Relaxed point defects in BaLu2Se4 (Pnma)

Each is one defect in a periodic cell, named by the atoms that it adds and removes. Nearby atoms may have rearranged, and its site needn't be the most stable one. Unless it was free, the lattice is the bulk crystal's, which may come from another functional.

Ba in place of one Se atom (Ba13Lu24Se47, charge +4), loosely relaxed in r2SCAN:
84
Lattice="0 -12.3621 0 -12.6883 0 0 0 0 -14.9248" pbc="T T T"
Se -4.738 -11.333 -14.611
Se -4.727 -7.199 -14.603
Se -4.725 -3.104 -14.605
Se -1.063 -11.331 -13.794
Se -1.061 -7.229 -13.667
Se -1.061 -3.07 -13.667
Lu -7.297 -11.33 -13.521
Lu -7.277 -7.187 -13.494
Lu -7.274 -3.116 -13.494
Lu -11.881 -9.285 -13.358
Lu -11.881 -1.012 -13.36
Lu -11.89 -5.147 -13.267
Se -10.036 -11.333 -12.653
Se -10.041 -7.187 -12.698
Se -10.039 -3.114 -12.7
Ba -3.309 -9.262 -12.515
Ba -3.307 -1.042 -12.513
Ba -3.295 -5.152 -12.432
Se -6.606 -9.268 -11.742
Se -6.624 -5.151 -11.697
Se -6.604 -1.031 -11.744
Se -0.153 -9.383 -10.59
Se -0.228 -5.148 -10.619
Se -0.15 -0.916 -10.588
Ba -9.488 -9.105 -10.279
Ba -9.483 -1.197 -10.28
Ba -9.618 -5.151 -9.95
Se -3.91 -11.332 -9.901
Se -3.689 -7.257 -9.769
Se -3.688 -3.045 -9.767
Lu -1.386 -11.331 -9.093
Lu -5.605 -9.194 -9.114
Lu -5.502 -5.15 -9.104
Lu -5.605 -1.108 -9.115
Lu -0.959 -7.232 -8.938
Lu -0.957 -3.067 -8.935
Se -7.632 -11.332 -8.566
Se -7.426 -7.18 -8.618
Se -7.425 -3.121 -8.615
Se -11.073 -7.356 -7.749
Se -11.071 -2.941 -7.744
Ba -10.563 -11.343 -7.377
Se -1.351 -9.398 -7.068
Se -1.515 -5.15 -7.12
Se -1.348 -0.901 -7.064
Se -5.259 -9.271 -6.38
Se -5.283 -5.152 -6.352
Se -5.259 -1.031 -6.38
Lu -11.62 -5.151 -6.072
Lu -7.148 -7.187 -5.856
Lu -7.147 -3.117 -5.853
Lu -6.991 -11.332 -5.776
Lu -11.824 -8.86 -5.532
Lu -11.826 -1.444 -5.522
Se -9.041 -9.336 -5.194
Se -9.04 -0.968 -5.189
Se -8.956 -5.151 -5.101
Ba -3.055 -11.331 -4.974
Ba -3.096 -7.19 -4.993
Ba -3.1 -3.112 -4.994
Se -12.245 -11.331 -4.347
Se -12.478 -6.888 -4.066
Se -12.481 -3.421 -4.064
Se -6.068 -7.228 -3.27
Se -6.067 -3.077 -3.268
Se -6.03 -11.333 -3.231
Ba -9.372 -11.33 -2.401
Se -2.588 -9.278 -2.408
Ba -9.393 -7.176 -2.382
Ba -9.392 -3.125 -2.381
Se -2.585 -1.024 -2.41
Se -2.661 -5.152 -2.34
Lu -0.803 -11.333 -1.614
Lu -5.317 -9.252 -1.505
Lu -0.905 -7.194 -1.483
Lu -5.347 -5.153 -1.525
Lu -0.905 -3.113 -1.483
Lu -5.316 -1.051 -1.505
Se -11.653 -9.25 -1.187
Se -11.653 -1.053 -1.19
Se -11.678 -5.152 -1.06
Se -7.877 -9.258 -0.386
Se -7.884 -5.152 -0.381
Se -7.875 -1.043 -0.386

Ba in place of one Se atom (Ba13Lu24Se47, charge +3, atomic moments summing to 0.3 μB), relaxed in r2SCAN:
84
Lattice="0 -12.3621 0 -12.6883 0 0 0 0 -14.9248" pbc="T T T"
Se -4.317 -11.333 -14.673
Se -4.807 -7.233 -14.531
Se -4.806 -3.07 -14.53
Ba -10.012 -11.333 -14.033
Se -1.28 -7.033 -13.842
Se -1.282 -3.27 -13.845
Se -0.848 -11.331 -13.66
Lu -6.638 -11.332 -13.524
Lu -7.349 -7.207 -13.428
Lu -7.349 -3.095 -13.427
Lu -11.917 -5.147 -13.269
Lu -12.269 -8.88 -13.172
Lu -12.276 -1.419 -13.18
Se -10.121 -7.279 -12.588
Se -10.123 -3.013 -12.589
Ba -3.309 -9.234 -12.327
Ba -3.46 -5.152 -12.34
Ba -3.31 -1.069 -12.325
Se -6.704 -9.314 -11.694
Se -6.751 -5.151 -11.665
Se -6.703 -0.989 -11.694
Se -0.349 -5.15 -10.682
Se -0.37 -9.262 -10.612
Se -0.368 -1.038 -10.614
Ba -9.685 -5.149 -9.881
Se -3.769 -11.332 -9.785
Ba -9.693 -9.258 -9.828
Se -3.776 -7.208 -9.75
Se -3.775 -3.093 -9.751
Ba -9.694 -1.042 -9.825
Lu -5.585 -9.269 -9.038
Lu -5.603 -5.15 -9.035
Lu -5.585 -1.033 -9.039
Lu -1.07 -11.331 -8.854
Lu -1.046 -7.181 -8.877
Lu -1.045 -3.12 -8.878
Se -7.446 -11.332 -8.598
Se -7.454 -7.216 -8.588
Se -7.455 -3.084 -8.587
Se -11.171 -11.331 -7.801
Se -11.156 -7.204 -7.795
Se -11.157 -3.096 -7.794
Se -1.585 -9.261 -7.049
Se -1.569 -5.15 -7.035
Se -1.584 -1.039 -7.049
Se -5.278 -9.264 -6.311
Se -5.291 -5.151 -6.308
Se -5.277 -1.039 -6.312
Lu -11.703 -9.274 -5.955
Lu -11.702 -1.026 -5.954
Lu -7.105 -11.332 -5.872
Lu -11.667 -5.152 -5.943
Lu -7.15 -7.202 -5.837
Lu -7.15 -3.099 -5.836
Se -8.955 -9.263 -5.158
Se -8.954 -1.037 -5.155
Se -8.956 -5.151 -5.066
Ba -3.046 -11.332 -4.985
Ba -3.069 -7.203 -4.989
Ba -3.068 -3.097 -4.99
Se -12.355 -11.331 -4.161
Se -12.345 -7.221 -4.193
Se -12.343 -3.081 -4.194
Se -5.984 -11.333 -3.226
Se -6.038 -7.208 -3.206
Se -6.038 -3.097 -3.204
Ba -9.343 -11.329 -2.732
Ba -9.371 -7.225 -2.457
Ba -9.37 -3.074 -2.456
Se -2.546 -9.26 -2.358
Se -2.547 -1.046 -2.357
Se -2.617 -5.154 -2.336
Lu -0.78 -7.169 -1.674
Lu -0.78 -3.144 -1.677
Lu -0.796 -11.336 -1.571
Lu -5.231 -9.233 -1.554
Lu -5.232 -1.071 -1.552
Lu -5.342 -5.152 -1.445
Se -11.597 -5.153 -1.086
Se -11.59 -9.258 -0.979
Se -11.589 -1.047 -0.982
Se -7.797 -9.401 -0.322
Se -7.926 -5.151 -0.339
Se -7.797 -0.901 -0.321

Lu in place of one Se atom (Ba12Lu25Se47, charge +1), loosely relaxed in r2SCAN:
84
Lattice="0 -12.3621 0 -12.6883 0 0 0 0 -14.9248" pbc="T T T"
Lu -10.019 -11.345 -14.609
Se -4.613 -11.34 -14.586
Se -4.846 -7.243 -14.536
Se -4.842 -3.066 -14.541
Se -1.169 -7.156 -13.793
Se -1.167 -3.153 -13.796
Se -0.984 -11.34 -13.739
Lu -7.396 -7.198 -13.425
Lu -7.391 -3.107 -13.421
Lu -6.984 -11.334 -13.322
Lu -11.918 -5.155 -13.288
Lu -12.097 -9.089 -13.154
Lu -12.098 -1.223 -13.149
Se -10.116 -7.224 -12.557
Se -10.116 -3.085 -12.56
Ba -3.303 -9.261 -12.391
Ba -3.376 -5.157 -12.422
Ba -3.305 -1.053 -12.393
Se -6.642 -9.213 -11.65
Se -6.706 -5.153 -11.675
Se -6.644 -1.087 -11.648
Se -0.343 -5.151 -10.674
Se -0.336 -9.277 -10.607
Se -0.34 -1.026 -10.608
Ba -9.633 -9.282 -9.938
Ba -9.66 -5.147 -9.92
Ba -9.635 -1.009 -9.947
Se -3.741 -11.333 -9.793
Se -3.734 -7.2 -9.775
Se -3.736 -3.107 -9.78
Lu -5.571 -5.152 -9.053
Lu -5.532 -9.258 -9.046
Lu -5.528 -1.05 -9.047
Lu -1.052 -11.333 -8.863
Lu -1.02 -7.179 -8.885
Lu -1.021 -3.122 -8.886
Se -7.401 -11.335 -8.625
Se -7.428 -7.215 -8.587
Se -7.427 -3.085 -8.584
Se -11.143 -11.33 -7.831
Se -11.124 -7.207 -7.818
Se -11.126 -3.093 -7.819
Se -1.581 -9.263 -7.05
Se -1.552 -5.149 -7.025
Se -1.577 -1.039 -7.048
Se -5.253 -9.261 -6.309
Se -5.248 -5.154 -6.307
Se -5.251 -1.038 -6.308
Lu -11.696 -9.258 -5.996
Lu -11.653 -5.149 -5.952
Lu -11.692 -1.039 -5.996
Lu -7.081 -11.331 -5.911
Lu -7.121 -7.188 -5.843
Lu -7.117 -3.112 -5.84
Se -8.938 -9.246 -5.232
Se -8.935 -1.056 -5.227
Se -8.938 -5.149 -5.072
Ba -3.051 -11.331 -4.948
Ba -3.049 -7.213 -4.942
Ba -3.047 -3.091 -4.944
Se -12.37 -11.331 -4.211
Se -12.339 -7.23 -4.186
Se -12.338 -3.071 -4.187
Se -6.03 -11.333 -3.232
Se -6.047 -7.238 -3.202
Se -6.045 -3.082 -3.198
Ba -9.361 -11.325 -2.914
Ba -9.377 -7.226 -2.456
Ba -9.376 -3.069 -2.455
Se -2.584 -9.267 -2.31
Se -2.602 -5.157 -2.307
Se -2.579 -1.041 -2.322
Lu -0.781 -11.342 -1.59
Lu -0.768 -7.196 -1.616
Lu -0.772 -3.123 -1.617
Lu -5.306 -9.283 -1.48
Lu -5.304 -1.027 -1.491
Lu -5.362 -5.16 -1.449
Se -11.586 -5.153 -1.111
Se -11.526 -9.322 -1.007
Se -11.528 -0.988 -1.008
Se -7.937 -5.152 -0.354
Se -7.945 -9.424 -0.287
Se -7.933 -0.889 -0.296

Lu in place of one Se atom (Ba12Lu25Se47, charge +3), loosely relaxed in r2SCAN:
84
Lattice="0 -12.3621 0 -12.6883 0 0 0 0 -14.9248" pbc="T T T"
Lu -10.032 -11.332 -14.696
Se -4.575 -11.335 -14.582
Se -4.851 -7.248 -14.538
Se -4.85 -3.059 -14.54
Se -1.146 -7.162 -13.809
Se -1.145 -3.141 -13.811
Se -0.991 -11.334 -13.736
Lu -7.39 -7.187 -13.402
Lu -7.388 -3.119 -13.401
Lu -6.911 -11.336 -13.322
Lu -11.908 -5.149 -13.266
Lu -12.096 -9.101 -13.126
Lu -12.096 -1.202 -13.126
Se -10.112 -7.242 -12.552
Se -10.111 -3.061 -12.549
Ba -3.291 -9.245 -12.377
Ba -3.371 -5.153 -12.42
Ba -3.29 -1.064 -12.376
Se -6.646 -9.226 -11.655
Se -6.701 -5.154 -11.671
Se -6.642 -1.081 -11.653
Se -0.337 -5.152 -10.68
Se -0.322 -9.283 -10.601
Se -0.324 -1.022 -10.601
Ba -9.634 -9.275 -9.878
Ba -9.656 -5.152 -9.883
Ba -9.632 -1.029 -9.875
Se -3.74 -11.333 -9.806
Se -3.73 -7.197 -9.786
Se -3.729 -3.11 -9.784
Lu -5.52 -9.252 -9.04
Lu -5.557 -5.153 -9.048
Lu -5.516 -1.054 -9.04
Lu -1.059 -11.334 -8.858
Lu -1.021 -7.177 -8.887
Lu -1.019 -3.127 -8.886
Se -7.389 -11.334 -8.635
Se -7.416 -7.212 -8.592
Se -7.415 -3.092 -8.591
Se -11.152 -11.334 -7.816
Se -11.132 -7.206 -7.803
Se -11.133 -3.101 -7.803
Se -1.589 -9.259 -7.057
Se -1.588 -1.046 -7.055
Se -1.553 -5.152 -7.026
Se -5.256 -9.26 -6.304
Se -5.256 -5.153 -6.302
Se -5.255 -1.047 -6.304
Lu -11.712 -9.267 -5.989
Lu -11.711 -1.039 -5.989
Lu -7.073 -11.334 -5.93
Lu -7.126 -7.188 -5.851
Lu -11.66 -5.154 -5.939
Lu -7.126 -3.116 -5.849
Se -8.943 -9.243 -5.25
Se -8.943 -1.061 -5.246
Se -8.944 -5.153 -5.066
Ba -3.051 -11.334 -4.986
Ba -3.054 -7.209 -4.97
Ba -3.054 -3.096 -4.971
Se -12.385 -11.334 -4.196
Se -12.343 -7.24 -4.175
Se -12.341 -3.068 -4.174
Se -6.016 -11.335 -3.234
Se -6.063 -7.23 -3.194
Se -6.062 -3.078 -3.192
Ba -9.329 -11.328 -2.974
Ba -9.375 -7.227 -2.472
Ba -9.373 -3.074 -2.471
Se -2.583 -9.259 -2.32
Se -2.621 -5.154 -2.302
Se -2.582 -1.051 -2.32
Lu -0.845 -11.338 -1.599
Lu -0.796 -7.164 -1.639
Lu -0.793 -3.146 -1.639
Lu -5.296 -9.27 -1.506
Lu -5.293 -1.037 -1.506
Lu -5.38 -5.154 -1.444
Se -11.597 -5.155 -1.102
Se -11.53 -9.353 -1.018
Se -11.527 -0.953 -1.019
Se -7.945 -9.458 -0.278
Se -7.952 -5.153 -0.346
Se -7.943 -0.848 -0.274

Lu in place of one Se atom (Ba12Lu25Se47, charge +5), loosely relaxed in r2SCAN:
84
Lattice="0 -12.3621 0 -12.6883 0 0 0 0 -14.9248" pbc="T T T"
Se -4.738 -11.332 -14.572
Se -4.755 -7.198 -14.579
Se -4.755 -3.103 -14.58
Se -1.085 -11.332 -13.709
Se -1.07 -7.233 -13.717
Se -1.071 -3.069 -13.718
Lu -7.312 -11.33 -13.487
Lu -7.314 -7.195 -13.466
Lu -7.314 -3.105 -13.466
Lu -11.882 -9.271 -13.35
Lu -11.9 -5.148 -13.31
Lu -11.883 -1.029 -13.35
Se -10.057 -11.333 -12.662
Se -10.067 -7.198 -12.685
Se -10.067 -3.103 -12.685
Ba -3.323 -9.26 -12.484
Ba -3.295 -5.152 -12.47
Ba -3.321 -1.046 -12.484
Se -6.669 -9.286 -11.69
Se -6.645 -5.15 -11.702
Se -6.669 -1.012 -11.69
Se -0.27 -5.151 -10.686
Se -0.242 -9.352 -10.635
Se -0.245 -0.95 -10.634
Ba -9.6 -9.159 -10.202
Ba -9.599 -1.143 -10.2
Ba -9.619 -5.151 -10.026
Se -3.941 -11.332 -9.842
Se -3.731 -7.221 -9.809
Se -3.731 -3.083 -9.809
Lu -1.361 -11.331 -9.086
Lu -5.59 -9.132 -9.134
Lu -5.559 -5.151 -9.128
Lu -5.591 -1.17 -9.136
Lu -1.011 -7.198 -8.995
Lu -1.012 -3.105 -8.996
Se -7.457 -7.187 -8.594
Se -7.456 -3.115 -8.592
Se -7.867 -11.331 -8.366
Se -11.082 -7.277 -7.853
Se -11.081 -3.027 -7.852
Se -1.501 -9.311 -7.131
Se -1.513 -5.153 -7.131
Se -1.501 -0.991 -7.13
Lu -9.853 -11.328 -6.517
Se -5.194 -9.241 -6.398
Se -5.229 -5.153 -6.374
Se -5.189 -1.063 -6.399
Lu -11.623 -5.152 -6.08
Lu -7.078 -7.135 -5.853
Lu -7.076 -3.171 -5.853
Lu -11.9 -8.8 -5.807
Lu -11.901 -1.501 -5.809
Lu -6.716 -11.337 -5.724
Se -8.958 -9.284 -5.152
Se -8.953 -1.013 -5.156
Se -8.937 -5.149 -5.112
Ba -2.947 -11.331 -4.972
Ba -3.062 -7.172 -4.971
Ba -3.061 -3.134 -4.973
Se -12.008 -11.333 -4.772
Se -12.438 -6.955 -4.12
Se -12.437 -3.348 -4.121
Se -6.053 -7.24 -3.259
Se -6.052 -3.062 -3.258
Se -5.985 -11.333 -3.184
Se -2.576 -9.283 -2.414
Ba -9.4 -7.18 -2.372
Ba -9.398 -3.12 -2.371
Se -2.574 -1.021 -2.416
Ba -9.359 -11.329 -2.316
Se -2.658 -5.151 -2.328
Lu -5.3 -9.245 -1.46
Lu -0.886 -7.191 -1.514
Lu -5.361 -5.152 -1.511
Lu -0.885 -3.114 -1.514
Lu -5.297 -1.057 -1.461
Lu -0.907 -11.334 -1.443
Se -11.691 -9.306 -1.214
Se -11.689 -0.996 -1.214
Se -11.666 -5.151 -1.109
Se -7.875 -9.257 -0.372
Se -7.899 -5.151 -0.365
Se -7.873 -1.043 -0.372

Lu in place of one Se atom (Ba12Lu25Se47, charge +2, atomic moments summing to 0.6 μB), loosely relaxed in r2SCAN:
84
Lattice="0 -12.3621 0 -12.6883 0 0 0 0 -14.9248" pbc="T T T"
Lu -9.963 -11.333 -14.555
Se -4.585 -11.336 -14.608
Se -4.837 -7.236 -14.544
Se -4.836 -3.071 -14.545
Se -1.171 -7.143 -13.819
Se -1.172 -3.169 -13.822
Se -1.055 -11.337 -13.745
Lu -7.389 -7.202 -13.422
Lu -7.388 -3.102 -13.422
Lu -6.961 -11.336 -13.302
Lu -11.918 -5.154 -13.273
Lu -12.134 -9.113 -13.152
Lu -12.14 -1.2 -13.15
Se -10.12 -7.249 -12.565
Se -10.122 -3.058 -12.565
Ba -3.319 -9.255 -12.398
Ba -3.38 -5.155 -12.415
Ba -3.321 -1.053 -12.398
Se -6.71 -5.152 -11.682
Se -6.653 -9.205 -11.638
Se -6.652 -1.102 -11.636
Se -0.343 -5.15 -10.677
Se -0.345 -9.282 -10.606
Se -0.35 -1.021 -10.606
Ba -9.641 -9.274 -9.919
Ba -9.659 -5.151 -9.906
Ba -9.639 -1.029 -9.919
Se -3.746 -11.332 -9.795
Se -3.737 -7.2 -9.781
Se -3.737 -3.105 -9.781
Lu -5.572 -5.152 -9.06
Lu -5.536 -9.252 -9.04
Lu -5.534 -1.052 -9.041
Lu -1.056 -11.332 -8.859
Lu -1.024 -7.182 -8.892
Lu -1.023 -3.12 -8.89
Se -7.405 -11.333 -8.634
Se -7.428 -7.21 -8.58
Se -7.426 -3.092 -8.578
Se -11.14 -11.333 -7.827
Se -11.131 -7.206 -7.811
Se -11.132 -3.097 -7.812
Se -1.58 -9.257 -7.049
Se -1.545 -5.152 -7.028
Se -1.58 -1.044 -7.048
Se -5.247 -9.261 -6.304
Se -5.25 -5.153 -6.315
Se -5.246 -1.044 -6.304
Lu -11.691 -9.268 -5.991
Lu -11.69 -1.035 -5.99
Lu -7.072 -11.334 -5.924
Lu -11.649 -5.151 -5.944
Lu -7.116 -7.191 -5.839
Lu -7.115 -3.112 -5.836
Se -8.934 -9.251 -5.224
Se -8.933 -1.052 -5.22
Se -8.936 -5.152 -5.071
Ba -3.037 -11.332 -4.963
Ba -3.046 -7.207 -4.954
Ba -3.044 -3.097 -4.954
Se -12.362 -11.333 -4.201
Se -12.331 -7.237 -4.186
Se -12.329 -3.068 -4.185
Se -6.011 -11.334 -3.247
Se -6.037 -7.231 -3.202
Se -6.035 -3.08 -3.201
Ba -9.327 -11.328 -2.891
Ba -9.364 -7.232 -2.463
Ba -9.364 -3.068 -2.461
Se -2.579 -9.26 -2.315
Se -2.602 -5.155 -2.301
Se -2.578 -1.047 -2.317
Lu -0.811 -11.337 -1.589
Lu -0.773 -7.188 -1.636
Lu -0.774 -3.127 -1.637
Lu -5.307 -9.287 -1.485
Lu -5.359 -5.156 -1.458
Lu -5.308 -1.022 -1.488
Se -11.592 -5.155 -1.1
Se -11.537 -9.35 -1.007
Se -11.536 -0.956 -1.004
Se -7.935 -5.152 -0.355
Se -7.922 -9.414 -0.312
Se -7.923 -0.891 -0.314

Lu in place of one Se atom (Ba12Lu25Se47, charge +4, atomic moments summing to 0.4 μB), loosely relaxed in r2SCAN:
84
Lattice="0 -12.3621 0 -12.6883 0 0 0 0 -14.9248" pbc="T T T"
Lu -10.075 -11.33 -14.703
Se -4.498 -11.336 -14.595
Se -4.863 -7.257 -14.533
Se -4.861 -3.05 -14.535
Se -1.202 -7.112 -13.837
Se -1.201 -3.192 -13.836
Se -0.835 -11.334 -13.712
Lu -6.829 -11.336 -13.361
Lu -7.387 -7.187 -13.396
Lu -7.385 -3.118 -13.395
Lu -11.903 -5.15 -13.266
Lu -12.156 -8.963 -13.152
Lu -12.156 -1.34 -13.152
Se -10.114 -7.25 -12.545
Se -10.113 -3.054 -12.543
Ba -3.284 -9.243 -12.362
Ba -3.416 -5.154 -12.4
Ba -3.283 -1.066 -12.36
Se -6.673 -9.248 -11.657
Se -6.716 -5.153 -11.665
Se -6.667 -1.059 -11.655
Se -0.336 -5.152 -10.693
Se -0.294 -9.286 -10.618
Se -0.294 -1.019 -10.616
Ba -9.655 -5.152 -9.865
Se -3.738 -11.334 -9.817
Ba -9.629 -9.245 -9.796
Se -3.728 -7.203 -9.789
Se -3.728 -3.103 -9.788
Ba -9.627 -1.06 -9.797
Lu -5.517 -9.253 -9.039
Lu -5.546 -5.152 -9.038
Lu -5.514 -1.052 -9.037
Lu -1.057 -11.334 -8.865
Lu -1.019 -7.177 -8.894
Lu -1.018 -3.128 -8.893
Se -7.386 -11.334 -8.636
Se -7.405 -7.206 -8.587
Se -7.405 -3.098 -8.586
Se -11.156 -11.335 -7.813
Se -11.138 -7.198 -7.792
Se -11.138 -3.107 -7.79
Se -1.587 -9.26 -7.071
Se -1.587 -1.045 -7.07
Se -1.553 -5.153 -7.038
Se -5.257 -9.26 -6.305
Se -5.258 -5.153 -6.295
Se -5.256 -1.047 -6.304
Lu -11.719 -9.269 -5.987
Lu -11.72 -1.038 -5.985
Lu -7.067 -11.334 -5.933
Lu -11.667 -5.153 -5.931
Lu -7.127 -7.188 -5.845
Lu -7.127 -3.116 -5.844
Se -8.946 -9.246 -5.266
Se -8.947 -1.058 -5.261
Se -8.95 -5.152 -5.07
Ba -3.05 -11.334 -4.997
Ba -3.057 -7.211 -4.988
Ba -3.056 -3.094 -4.989
Se -12.386 -11.334 -4.185
Se -12.345 -7.244 -4.174
Se -12.344 -3.063 -4.172
Se -6.013 -11.335 -3.226
Se -6.064 -7.237 -3.186
Se -6.064 -3.072 -3.184
Ba -9.322 -11.328 -2.998
Ba -9.368 -7.222 -2.485
Ba -9.367 -3.078 -2.483
Se -2.571 -9.259 -2.319
Se -2.63 -5.153 -2.315
Se -2.572 -1.051 -2.318
Lu -0.803 -7.143 -1.667
Lu -0.801 -3.167 -1.664
Lu -0.842 -11.338 -1.605
Lu -5.28 -9.268 -1.513
Lu -5.28 -1.039 -1.512
Lu -5.387 -5.154 -1.443
Se -11.595 -5.155 -1.1
Se -11.515 -9.341 -1.005
Se -11.512 -0.964 -1.003
Se -7.974 -9.491 -0.25
Se -7.957 -5.153 -0.336
Se -7.974 -0.815 -0.248

Lu in place of one Ba atom (Ba11Lu25Se48, charge +1), relaxed in r2SCAN:
84
Lattice="0 -12.3621 0 -12.6883 0 0 0 0 -14.9248" pbc="T T T"
Se -4.791 -7.208 -14.551
Se -4.792 -3.093 -14.552
Se -4.799 -11.333 -14.544
Se -1.064 -11.331 -13.823
Se -1.071 -7.202 -13.772
Se -1.071 -3.096 -13.772
Lu -7.374 -11.33 -13.475
Lu -7.356 -7.192 -13.454
Lu -7.356 -3.108 -13.452
Lu -11.885 -9.27 -13.35
Lu -11.892 -5.145 -13.319
Lu -11.886 -1.024 -13.35
Se -10.089 -11.331 -12.563
Se -10.08 -7.204 -12.57
Se -10.08 -3.093 -12.568
Ba -3.278 -9.267 -12.51
Ba -3.307 -5.152 -12.469
Ba -3.279 -1.037 -12.508
Se -6.643 -9.28 -11.71
Se -6.672 -5.15 -11.666
Se -6.643 -1.016 -11.71
Se -0.318 -9.231 -10.718
Se -0.338 -5.149 -10.686
Se -0.321 -1.069 -10.718
Ba -9.643 -9.253 -9.959
Ba -9.643 -1.048 -9.959
Ba -9.674 -5.151 -9.93
Se -3.755 -7.23 -9.811
Se -3.755 -3.072 -9.81
Se -3.72 -11.334 -9.568
Lu -0.755 -11.331 -9.056
Lu -5.669 -9.191 -9.145
Lu -5.548 -5.151 -9.073
Lu -5.669 -1.112 -9.144
Lu -1.032 -7.184 -8.949
Lu -1.031 -3.116 -8.948
Se -7.424 -11.331 -8.585
Se -7.449 -7.187 -8.55
Se -7.449 -3.113 -8.551
Se -11.032 -11.332 -7.822
Se -11.17 -7.228 -7.829
Se -11.169 -3.072 -7.827
Se -1.525 -9.363 -7.094
Se -1.601 -5.151 -7.08
Se -1.526 -0.939 -7.091
Lu -3.426 -11.333 -6.84
Se -5.231 -9.334 -6.35
Se -5.231 -5.153 -6.314
Se -5.232 -0.968 -6.349
Lu -11.722 -5.152 -5.982
Lu -11.622 -9.283 -5.926
Lu -11.622 -1.018 -5.925
Lu -7.19 -11.331 -5.78
Lu -7.129 -7.155 -5.798
Lu -7.129 -3.148 -5.8
Se -8.921 -9.234 -5.113
Se -8.961 -5.151 -5.127
Se -8.921 -1.066 -5.114
Ba -3.022 -7.317 -4.921
Ba -3.022 -2.987 -4.923
Se -12.292 -11.331 -4.233
Se -12.377 -7.22 -4.233
Se -12.376 -3.083 -4.234
Se -6.099 -11.333 -3.219
Se -6.025 -7.221 -3.239
Se -6.025 -3.084 -3.239
Ba -9.405 -11.329 -2.441
Ba -9.41 -7.21 -2.443
Se -2.605 -5.15 -2.363
Ba -9.409 -3.087 -2.443
Se -2.62 -9.249 -2.281
Se -2.618 -1.057 -2.283
Lu -0.864 -11.335 -1.721
Lu -0.812 -7.23 -1.599
Lu -0.81 -3.076 -1.599
Lu -5.327 -9.296 -1.503
Lu -5.314 -5.151 -1.484
Lu -5.326 -1.007 -1.504
Se -11.624 -9.275 -1.151
Se -11.623 -1.028 -1.151
Se -11.619 -5.152 -1.133
Se -7.908 -9.256 -0.357
Se -7.899 -5.15 -0.378
Se -7.907 -1.043 -0.356
